Relaxed structures: I4mm BaSrTi2O6(110) [perovskite (100)] on Pnma Ba3GeO(010)

2 cells of BaSrTi2O6(110) on 1 of Ba3GeO(010), with [1-10] along [001]; the film is strained by −4.3% and −4.8% in the plane and +9.3% along its normal. The learned potential PET-MAD placed the film on the substrate, for up to three pairs of terminations. DFT then relaxed up to 6 Å on each side of the interface, with the rest of the substrate held and the rest of the film rigid, and the same atoms of each slab alone.

The interface (40 Ba, 10 Ge, 70 O, 10 Sr and 20 Ti atoms), relaxed in r2SCAN+rVV10:
150
Lattice="7.5074 0 0 0 7.5859 0 0 0 60.48" pbc="T T F"
O 4.145 3.684 6.749
Ba 5.199 1.669 6.811
Ba 5.694 5.381 6.918
Ba 2.91 3.92 8.889
Ge 7.208 3.423 9.047
Ba 0.664 0.147 9.069
Ge 3.862 7.307 9.145
Ba 5.333 1.646 11.301
Ba 5.843 5.399 11.276
O 0.057 7.572 11.631
O 3.684 3.782 11.726
Ba 1.61 2.164 12.121
Ba 2.143 5.957 12.121
Ge 3.682 0.236 14.394
Ba 4.296 3.687 14.394
Ge 0.071 4.029 14.394
Ba 6.965 7.48 14.394
Ba 1.61 2.164 16.667
Ba 2.143 5.957 16.667
O 0 0 17.069
O 3.754 3.793 17.069
Ba 5.364 1.629 17.472
Ba 5.897 5.422 17.472
Ba 0.542 0.106 19.744
Ge 7.436 3.557 19.744
Ba 3.212 3.899 19.744
Ge 3.825 7.35 19.744
Ba 5.364 1.629 22.017
Ba 5.897 5.422 22.017
O 0 0 22.42
O 3.754 3.793 22.42
Ba 1.61 2.164 22.822
Ba 2.143 5.957 22.822
Ge 3.682 0.236 25.095
Ba 4.296 3.687 25.095
Ge 0.071 4.029 25.095
Ba 6.965 7.48 25.095
Ba 1.61 2.164 27.368
Ba 2.143 5.957 27.368
O 3.697 3.795 27.742
O 0.081 0.004 27.89
Ba 5.416 1.716 28.194
Ba 5.826 5.491 28.202
Ge 3.868 7.386 30.33
Ge 7.237 3.568 30.387
Ba 2.909 3.843 30.43
Ba 0.719 0.058 30.479
Ba 5.452 1.716 32.648
Ba 5.548 5.474 32.652
O 3.721 3.622 32.779
Ti 3.57 3.604 34.544
O 5.539 7.387 34.537
O 7.385 5.503 34.745
O 3.686 1.692 34.832
O 7.381 1.691 34.764
O 5.543 3.618 34.766
O 3.707 5.506 34.861
O 1.769 7.429 34.934
O 1.776 3.553 35.02
Ti 7.435 3.59 34.956
Ti 3.615 7.391 34.964
Ti 7.417 7.387 35.011
Sr 1.806 1.728 36.811
Ba 5.508 1.734 36.842
Sr 5.49 5.435 36.797
O 7.364 3.619 36.906
Ba 1.79 5.481 36.863
O 3.719 7.382 36.896
O 7.32 7.36 36.887
O 3.672 3.601 37.033
O 7.493 1.703 38.907
Ti 3.649 3.597 38.857
Ti 7.399 3.596 38.894
Ti 3.655 7.388 38.902
Ti 7.393 7.39 38.905
O 3.575 1.696 38.984
O 3.726 5.501 38.982
O 7.326 5.493 38.951
O 1.774 7.305 38.972
O 5.524 7.497 39.038
O 5.528 3.497 39.076
O 1.769 3.693 39.058
Sr 5.518 1.696 40.873
Sr 1.764 5.489 40.873
Ba 1.773 1.698 40.954
Ba 5.526 5.491 40.954
O 3.645 3.625 41.198
O 7.402 3.585 41.2
O 3.648 7.378 41.2
O 7.399 7.418 41.198
Ti 3.651 3.587 43.021
Ti 7.392 3.585 43.017
Ti 3.638 7.378 43.017
Ti 7.405 7.38 43.021
O 3.733 1.718 43.237
O 7.486 5.511 43.237
O 7.355 1.725 43.285
O 1.773 3.535 43.321
O 5.525 3.727 43.342
O 3.601 5.518 43.285
O 5.526 7.328 43.321
O 1.771 7.52 43.342
Sr 1.764 1.696 45.184
Sr 5.518 5.489 45.184
Ba 5.526 1.698 45.264
Ba 1.773 5.491 45.264
O 3.648 3.585 45.51
O 7.399 3.625 45.509
O 3.645 7.418 45.509
O 7.402 7.378 45.51
Ti 3.638 3.585 47.328
Ti 7.405 3.587 47.332
Ti 3.651 7.38 47.332
Ti 7.392 7.378 47.328
O 7.486 1.718 47.548
O 3.733 5.511 47.548
O 3.601 1.725 47.596
O 5.526 3.535 47.632
O 7.355 5.518 47.596
O 1.773 7.328 47.632
O 1.771 3.727 47.653
O 5.525 7.52 47.653
Ba 1.772 1.711 49.561
Sr 5.522 1.718 49.56
Sr 1.768 5.511 49.56
Ba 5.526 5.504 49.561
O 3.646 3.618 49.689
O 7.397 3.597 49.684
O 3.643 7.39 49.684
O 7.4 7.411 49.689
Ti 3.644 3.614 51.645
Ti 7.4 3.612 51.647
Ti 3.646 7.405 51.647
Ti 7.398 7.407 51.645
O 1.768 0.049 51.725
O 3.88 1.711 51.678
O 7.163 1.712 51.69
O 1.768 3.37 51.725
O 5.522 3.842 51.725
O 0.126 5.504 51.678
O 3.409 5.505 51.69
O 5.522 7.163 51.725
Sr 1.769 1.713 53.525
Sr 5.523 5.506 53.525
O 3.645 3.607 53.729
O 7.401 3.609 53.725
O 3.647 7.402 53.725
O 7.399 7.4 53.729
Ba 5.523 1.715 53.783
Ba 1.769 5.508 53.783

The strained slab of I4mm BaSrTi2O6(110) [perovskite (100)] alone (10 Ba, 60 O, 10 Sr and 20 Ti atoms), relaxed in r2SCAN+rVV10:
100
Lattice="7.5074 0 0 0 7.5859 0 0 0 32" pbc="T T F"
O 1.77 3.617 6.539
O 5.524 3.572 6.539
O 1.77 7.365 6.539
O 5.524 7.41 6.539
O 3.594 1.697 6.621
O 7.453 1.697 6.627
O 3.699 5.49 6.627
O 7.348 5.49 6.621
Ti 3.646 3.593 6.682
Ti 7.4 3.594 6.681
Ti 3.646 7.387 6.681
Ti 7.4 7.386 6.682
Sr 1.769 1.697 8.462
Ba 5.524 1.697 8.546
Ba 1.77 5.49 8.546
Sr 5.522 5.49 8.462
O 3.646 3.59 8.622
O 7.399 3.598 8.621
O 3.645 7.391 8.621
O 7.399 7.383 8.622
Ti 3.647 3.595 10.589
Ti 7.4 3.592 10.587
Ti 3.647 7.385 10.587
Ti 7.4 7.388 10.589
O 3.615 1.697 10.68
O 7.442 1.697 10.664
O 5.525 3.536 10.726
O 1.771 3.65 10.725
O 3.689 5.49 10.664
O 7.368 5.49 10.68
O 1.772 7.329 10.726
O 5.525 7.443 10.725
Ba 1.773 1.694 12.641
Sr 5.518 1.692 12.56
Sr 1.764 5.485 12.56
Ba 5.526 5.487 12.641
O 3.645 3.621 12.885
O 7.402 3.582 12.887
O 3.648 7.375 12.887
O 7.399 7.414 12.885
Ti 3.651 3.584 14.708
Ti 7.392 3.582 14.704
Ti 3.638 7.375 14.704
Ti 7.405 7.377 14.708
O 3.733 1.715 14.924
O 7.486 5.508 14.924
O 7.355 1.721 14.972
O 1.773 3.531 15.008
O 5.525 3.724 15.029
O 3.601 5.514 14.972
O 5.526 7.325 15.008
O 1.771 7.517 15.029
Sr 1.764 1.692 16.871
Sr 5.518 5.485 16.871
Ba 5.526 1.694 16.951
Ba 1.773 5.487 16.951
O 3.648 3.582 17.197
O 7.399 3.621 17.196
O 3.645 7.414 17.196
O 7.402 7.375 17.197
Ti 3.638 3.582 19.015
Ti 7.405 3.584 19.019
Ti 3.651 7.377 19.019
Ti 7.392 7.375 19.015
O 7.486 1.715 19.235
O 3.733 5.508 19.235
O 3.601 1.721 19.283
O 5.526 3.531 19.319
O 1.771 3.724 19.34
O 7.355 5.514 19.283
O 1.773 7.325 19.319
O 5.525 7.517 19.34
Ba 1.772 1.708 21.248
Sr 5.522 1.714 21.247
Sr 1.768 5.507 21.247
Ba 5.526 5.501 21.248
O 3.646 3.614 21.376
O 7.397 3.593 21.371
O 3.643 7.386 21.371
O 7.4 7.407 21.376
Ti 3.644 3.611 23.332
Ti 7.4 3.609 23.334
Ti 3.646 7.402 23.334
Ti 7.398 7.404 23.332
O 1.768 0.045 23.412
O 3.88 1.708 23.365
O 7.163 1.708 23.377
O 1.768 3.367 23.412
O 5.522 3.838 23.412
O 0.126 5.501 23.365
O 3.409 5.501 23.377
O 5.522 7.16 23.412
Sr 1.77 1.71 25.212
Sr 5.523 5.503 25.212
O 3.645 3.603 25.416
O 7.401 3.606 25.412
O 3.647 7.399 25.412
O 7.399 7.396 25.416
Ba 5.523 1.711 25.47
Ba 1.769 5.504 25.47

The interface (40 Ba, 10 Ge, 70 O, 10 Sr and 20 Ti atoms), relaxed in r2SCAN+rVV10:
150
Lattice="7.5074 0 0 0 7.5859 0 0 0 61.44" pbc="T T F"
Ba 5.199 1.669 7.017
O 4.145 3.684 6.955
Ba 5.694 5.381 7.125
Ba 2.91 3.92 9.095
Ba 0.664 0.147 9.275
Ge 7.208 3.423 9.253
Ge 3.862 7.307 9.351
Ba 5.333 1.646 11.507
Ba 5.843 5.399 11.482
O 0.057 7.572 11.837
O 3.684 3.782 11.932
Ba 1.61 2.164 12.327
Ba 2.143 5.957 12.327
Ge 3.682 0.236 14.6
Ba 4.296 3.687 14.6
Ge 0.071 4.029 14.6
Ba 6.965 7.48 14.6
Ba 1.61 2.164 16.873
Ba 2.143 5.957 16.873
O 0 0 17.275
O 3.754 3.793 17.275
Ba 5.364 1.629 17.678
Ba 5.897 5.422 17.678
Ba 0.542 0.106 19.951
Ge 7.436 3.557 19.951
Ba 3.212 3.899 19.951
Ge 3.825 7.35 19.951
Ba 5.364 1.629 22.223
Ba 5.897 5.422 22.223
O 0 0 22.626
O 3.754 3.793 22.626
Ba 1.61 2.164 23.028
Ba 2.143 5.957 23.028
Ge 3.682 0.236 25.301
Ba 4.296 3.687 25.301
Ge 0.071 4.029 25.301
Ba 6.965 7.48 25.301
Ba 1.61 2.164 27.573
Ba 2.143 5.957 27.573
O 0.037 0.009 28.016
O 3.707 3.801 27.97
Ba 5.385 1.71 28.329
Ba 5.826 5.483 28.33
Ge 3.829 7.392 30.486
Ge 7.318 3.58 30.555
Ba 0.722 0.092 30.656
Ba 2.972 3.884 30.815
Ba 5.477 1.756 32.52
Ba 5.689 5.579 32.497
O 4.204 3.737 33.096
Ba 0.128 3.622 35.175
Ba 3.704 7.412 35.237
O 5.676 1.716 35.38
Sr 3.785 3.658 35.417
O 5.726 5.573 35.384
O 1.946 1.755 35.497
O 1.906 5.524 35.502
Sr 0.097 7.439 35.559
Ti 5.68 1.743 37.257
Ti 1.946 1.753 37.35
Ti 5.694 5.533 37.259
O 5.506 3.638 37.367
Ti 1.934 5.521 37.355
O 5.879 7.431 37.404
O 3.823 1.528 37.536
O 0.049 1.935 37.503
O 2.106 3.637 37.486
O 0.048 5.335 37.534
O 3.824 5.739 37.512
O 1.769 7.431 37.465
Sr 0.05 3.627 39.438
Sr 3.823 7.421 39.442
Ba 3.838 3.641 39.505
Ba 0.053 7.435 39.507
O 5.688 1.739 39.62
O 1.942 1.756 39.622
O 1.933 5.527 39.617
O 5.697 5.545 39.624
Ti 1.949 1.732 41.469
Ti 5.69 1.73 41.465
Ti 1.936 5.523 41.465
Ti 5.702 5.525 41.469
O 1.899 3.663 41.733
O 5.784 3.656 41.685
O 2.03 7.449 41.685
O 5.652 7.456 41.733
O 0.07 1.68 41.769
O 3.822 1.872 41.79
O 3.824 5.473 41.769
O 0.069 5.665 41.79
Sr 3.816 3.634 43.632
Sr 0.062 7.427 43.632
Ba 0.07 3.636 43.712
Ba 3.824 7.429 43.712
O 1.946 1.73 43.958
O 5.696 1.769 43.957
O 5.7 5.523 43.958
O 1.943 5.562 43.957
Ti 1.936 1.73 45.776
Ti 5.702 1.732 45.78
Ti 1.949 5.525 45.78
Ti 5.69 5.523 45.776
O 2.03 3.656 45.996
O 5.652 3.663 46.044
O 5.784 7.449 45.996
O 1.899 7.456 46.044
O 3.824 1.68 46.08
O 0.069 1.872 46.101
O 0.07 5.473 46.08
O 3.822 5.665 46.101
Sr 0.062 3.634 47.943
Sr 3.816 7.427 47.943
Ba 3.824 3.636 48.023
Ba 0.07 7.429 48.023
O 5.7 1.73 48.269
O 1.943 1.769 48.268
O 1.946 5.523 48.269
O 5.696 5.562 48.268
Ti 1.943 1.747 50.106
Ti 5.697 1.745 50.107
Ti 1.943 5.538 50.107
Ti 5.697 5.54 50.106
O 1.724 3.644 50.239
O 5.938 3.644 50.203
O 2.185 7.437 50.203
O 5.478 7.437 50.239
O 0.073 1.502 50.377
O 3.826 1.995 50.375
O 3.826 5.295 50.377
O 0.073 5.788 50.375
Ba 0.069 3.644 52.309
Sr 3.817 3.645 52.324
Sr 0.064 7.438 52.324
Ba 3.823 7.437 52.309
O 1.946 1.739 52.438
O 5.698 1.756 52.439
O 1.944 5.549 52.439
O 5.699 5.532 52.438
Ti 1.945 1.746 54.273
Ti 5.698 1.75 54.274
Ti 1.944 5.543 54.274
Ti 5.698 5.539 54.273
O 0.07 1.764 54.549
O 1.988 3.643 54.472
O 5.66 3.643 54.487
O 3.824 5.557 54.549
O 1.906 7.436 54.487
O 5.741 7.436 54.472
O 3.824 1.732 54.551
O 0.07 5.525 54.551

The strained slab of I4mm BaSrTi2O6(110) [perovskite (100)] alone (10 Ba, 60 O, 10 Sr and 20 Ti atoms), relaxed in r2SCAN+rVV10:
100
Lattice="7.5074 0 0 0 7.5859 0 0 0 33.6" pbc="T T F"
Ba 0.072 3.635 7.099
Ba 3.825 7.428 7.099
O 1.944 1.734 7.287
O 5.702 1.741 7.287
O 1.948 5.534 7.287
O 5.698 5.527 7.287
Sr 3.826 3.635 7.375
Sr 0.073 7.428 7.375
Ti 1.948 1.739 9.175
Ti 5.7 1.737 9.175
O 2.195 3.634 9.243
Ti 1.946 5.53 9.175
Ti 5.702 5.532 9.175
O 5.948 7.427 9.243
O 5.458 3.634 9.253
O 1.705 7.427 9.253
O 3.824 1.474 9.376
O 0.07 2 9.384
O 0.07 5.267 9.376
O 3.824 5.793 9.384
Sr 0.064 3.629 11.329
Sr 3.817 7.422 11.328
Ba 3.827 3.641 11.364
Ba 0.073 7.434 11.364
O 5.689 1.729 11.453
O 1.953 1.754 11.456
O 1.936 5.522 11.453
O 5.706 5.547 11.456
Ti 1.954 1.73 13.312
Ti 5.695 1.728 13.308
Ti 1.941 5.521 13.308
Ti 5.708 5.523 13.312
O 5.789 3.654 13.528
O 2.036 7.447 13.528
O 0.076 1.678 13.612
O 3.828 1.87 13.633
O 1.904 3.661 13.576
O 3.829 5.471 13.612
O 0.074 5.663 13.633
O 5.658 7.454 13.576
Sr 3.821 3.632 15.475
Sr 0.067 7.425 15.475
Ba 0.076 3.634 15.555
Ba 3.829 7.427 15.555
O 1.951 1.728 15.801
O 5.702 1.768 15.8
O 5.705 5.521 15.801
O 1.948 5.561 15.8
Ti 1.941 1.728 17.618
Ti 5.708 1.73 17.622
Ti 1.954 5.523 17.622
Ti 5.695 5.521 17.618
O 2.036 3.654 17.838
O 5.789 7.447 17.838
O 3.829 1.678 17.922
O 0.074 1.87 17.943
O 5.658 3.661 17.886
O 0.076 5.471 17.922
O 3.828 5.663 17.943
O 1.904 7.454 17.886
Sr 0.067 3.632 19.785
Sr 3.821 7.425 19.785
Ba 3.829 3.634 19.866
Ba 0.076 7.427 19.866
O 5.705 1.728 20.111
O 1.948 1.768 20.11
O 1.951 5.521 20.111
O 5.702 5.561 20.11
Ti 1.948 1.745 21.949
Ti 5.702 1.743 21.95
Ti 1.948 5.536 21.95
Ti 5.702 5.538 21.949
O 5.944 3.642 22.046
O 2.19 7.435 22.046
O 1.73 3.642 22.082
O 5.483 7.435 22.082
O 0.078 1.5 22.219
O 3.832 1.994 22.217
O 3.832 5.293 22.219
O 0.078 5.787 22.217
Ba 0.075 3.643 24.151
Sr 3.823 3.644 24.167
Sr 0.069 7.436 24.167
Ba 3.828 7.436 24.151
O 1.951 1.737 24.28
O 5.703 1.754 24.281
O 1.95 5.547 24.281
O 5.705 5.53 24.28
Ti 1.95 1.744 26.116
Ti 5.703 1.748 26.116
Ti 1.95 5.541 26.116
Ti 5.704 5.537 26.116
O 1.993 3.641 26.314
O 5.665 3.641 26.329
O 1.911 7.434 26.329
O 5.747 7.434 26.314
O 3.829 1.73 26.393
O 0.075 1.762 26.392
O 0.075 5.523 26.393
O 3.829 5.555 26.392
